Relaxed surfaces of TeMgHfO6 (P42nm)

Miller indices refer to the conventional cell with roughly a = 4.7 Å, c = 9.2 Å. A slab's termination, or an adsorbate's site, needn't be the most stable one. Unless it was free, the lattice is the bulk crystal's, which may come from another functional.

A (110) slab (8 Hf, 8 Mg, 48 O and 8 Te atoms), relaxed in r2SCAN:
72
Lattice="6.6847 0 0 0 9.3342 0 0 0 27.8492" pbc="T T F"
O 0 3.172 7.53
O 0 6.03 7.535
O 0 9.317 7.47
Hf 0 1.427 8.604
Mg 0 7.73 8.574
Te 0 4.633 8.722
O 2.124 1.404 8.846
O 4.561 1.404 8.846
O 2.022 4.662 8.777
O 4.663 4.662 8.777
O 2.118 7.886 8.812
O 4.567 7.886 8.812
Mg 3.342 3.086 9.087
Hf 3.342 6.124 9.07
Te 3.342 9.317 9.124
O 0 3.28 10.081
O 0 6.084 10.103
O 0 0.029 10.259
O 3.342 0.002 10.972
O 3.342 6.128 11.023
O 3.342 3.212 11.088
Te 0 0.007 12.138
Mg 0 3.118 12.084
Hf 0 6.2 12.111
O 1.283 1.453 12.236
O 5.402 1.453 12.236
O 1.269 7.879 12.216
O 5.416 7.879 12.216
O 1.429 4.709 12.254
O 5.256 4.709 12.254
Hf 3.342 1.544 12.432
Te 3.342 4.671 12.352
Mg 3.342 7.778 12.404
O 3.342 3.228 13.622
O 3.342 6.116 13.582
O 3.342 0.016 13.752
O 0 0.016 14.098
O 0 3.228 14.227
O 0 6.116 14.267
Hf 0 1.544 15.418
Mg 0 7.778 15.445
Te 0 4.671 15.497
O 2.06 1.453 15.613
O 4.625 1.453 15.613
O 1.914 4.709 15.596
O 4.771 4.709 15.596
O 2.073 7.879 15.633
O 4.611 7.879 15.633
Te 3.342 0.007 15.711
Hf 3.342 6.2 15.738
Mg 3.342 3.118 15.765
O 0 3.212 16.762
O 0 6.128 16.827
O 0 0.002 16.877
O 3.342 0.029 17.59
O 3.342 6.084 17.746
O 3.342 3.28 17.768
Te 0 9.317 18.725
Mg 0 3.086 18.762
Hf 0 6.124 18.779
O 1.219 1.404 19.003
O 5.466 1.404 19.003
O 1.225 7.886 19.037
O 5.46 7.886 19.037
Te 3.342 4.633 19.127
O 1.32 4.662 19.072
O 5.364 4.662 19.072
Hf 3.342 1.427 19.245
Mg 3.342 7.73 19.276
O 3.342 3.172 20.319
O 3.342 6.03 20.314
O 3.342 9.317 20.379

A (100) slab (6 Hf, 6 Mg, 36 O and 6 Te atoms), relaxed in r2SCAN:
54
Lattice="4.7268 0 0 0 9.3342 0 0 0 28.8126" pbc="T T F"
O 0.629 4.672 7.437
O 0.692 1.319 7.46
O 0.802 7.867 7.565
Mg 0.132 3.055 8.41
Hf 0.13 6.118 8.465
Te 0.109 9.313 8.561
O 3.672 7.955 9.244
O 3.766 1.417 9.348
O 3.636 4.673 9.403
O 1.355 0.016 9.965
O 1.458 3.186 9.994
O 1.447 6.123 9.972
Te 2.391 4.662 10.831
Hf 2.429 1.536 10.891
Mg 2.409 7.781 10.867
O 3.309 3.224 11.741
O 3.309 6.113 11.712
O 3.424 0.017 11.854
O 1.05 4.696 12.223
O 0.948 1.44 12.359
O 0.946 7.876 12.352
Mg 0.041 3.104 13.228
Hf 0.033 6.181 13.208
Te 0.042 9.331 13.238
O 3.852 1.436 14.122
O 3.865 7.873 14.112
O 3.755 4.688 14.195
O 1.392 0.021 14.618
O 1.501 3.206 14.7
O 1.489 6.103 14.691
Hf 2.396 1.513 15.605
Te 2.406 4.664 15.575
Mg 2.405 7.771 15.584
O 3.31 3.209 16.461
O 3.312 6.107 16.454
O 3.414 0.029 16.59
O 1.061 4.684 16.959
O 0.945 1.446 17.1
O 0.946 7.891 17.072
Mg 0.045 3.114 17.945
Hf 0.065 6.203 17.922
Te 0.027 9.329 17.982
O 3.811 1.456 18.84
O 3.718 4.683 18.847
O 3.822 7.853 18.818
O 1.273 0.006 19.41
O 1.403 6.084 19.464
O 1.309 3.288 19.568
Hf 2.493 1.451 20.348
Te 2.472 4.646 20.251
Mg 2.495 7.722 20.403
O 3.166 3.2 21.247
O 2.993 0.005 21.376
O 3.056 5.986 21.353

A (210) slab (10 Hf, 10 Mg, 60 O and 10 Te atoms), relaxed in r2SCAN with the first 36 atoms held:
90
Lattice="9.3342 0 0 0 10.5694 0 0 0 26.2974" pbc="T T F"
Hf 1.506 1.057 11.117
Te 4.657 1.057 11.117
Mg 7.764 1.057 11.117
O 4.682 2.889 11.728
O 1.431 3.024 11.773
O 7.869 3.03 11.775
O 0.015 7.845 11.892
O 3.202 7.798 12.033
O 6.098 7.8 12.028
Mg 3.097 4.228 12.174
Hf 6.173 4.228 12.174
Te 9.324 4.228 12.174
O 3.202 0.658 12.315
O 6.098 0.656 12.32
O 0.015 0.611 12.456
O 1.431 5.431 12.575
O 7.869 5.426 12.573
O 4.682 5.566 12.62
Hf 1.506 7.399 13.231
Te 4.657 7.399 13.231
Mg 7.764 7.399 13.231
O 4.682 9.231 13.842
O 1.431 9.366 13.887
O 7.869 9.371 13.889
O 0.015 3.617 14.006
O 3.202 3.57 14.147
O 6.098 3.572 14.142
Mg 3.097 0 14.288
Hf 6.173 0 14.288
Te 9.324 0 14.288
O 3.202 6.999 14.429
O 6.098 6.997 14.434
O 0.015 6.952 14.57
O 1.431 1.203 14.689
O 7.869 1.198 14.687
O 4.682 1.339 14.734
O 1.293 0.938 7.318
O 4.643 1.009 7.259
O 7.831 0.885 7.503
O 9.326 5.757 7.731
O 3.155 5.675 7.785
O 6.008 5.795 7.828
Mg 3.041 1.953 7.896
Hf 6.074 1.955 7.953
Te 9.285 1.988 8.009
O 7.911 3.31 8.078
O 1.403 3.237 8.293
O 4.66 3.417 8.315
Mg 7.723 5.284 8.704
Hf 1.414 5.259 8.787
Te 4.612 5.253 8.906
O 4.573 7.3 9.522
O 7.86 7.332 9.533
O 1.405 7.358 9.542
O 9.306 1.47 9.834
O 3.192 1.378 9.908
O 6.102 1.41 9.905
Hf 6.1 8.306 10.1
Mg 3.061 8.427 10.108
Te 9.307 8.408 10.122
O 3.255 4.947 10.235
O 6.063 4.966 10.251
O 1.392 9.675 10.348
O 7.887 9.667 10.323
O 0.007 4.864 10.379
O 4.712 9.776 10.434
Te 4.599 3.139 15.387
Hf 1.394 3.085 15.517
Mg 7.726 3.056 15.502
O 4.522 5.105 16.052
O 7.89 5.142 16.131
O 9.326 9.935 16.104
O 1.379 5.201 16.24
Hf 6.113 6.175 16.232
O 6.086 9.759 16.212
O 3.292 9.897 16.241
Mg 3.042 6.38 16.33
Te 9.291 6.41 16.341
O 9.296 2.715 16.639
O 3.159 2.766 16.565
O 6.002 2.975 16.596
O 7.85 7.445 17.031
O 1.363 7.537 17.017
O 4.708 7.469 17.061
Te 4.645 9.352 17.467
Hf 1.405 9.523 17.579
Mg 7.7 9.538 17.602
O 3.177 9.279 18.653
O 5.968 9.532 18.714
O 9.301 9.606 18.715
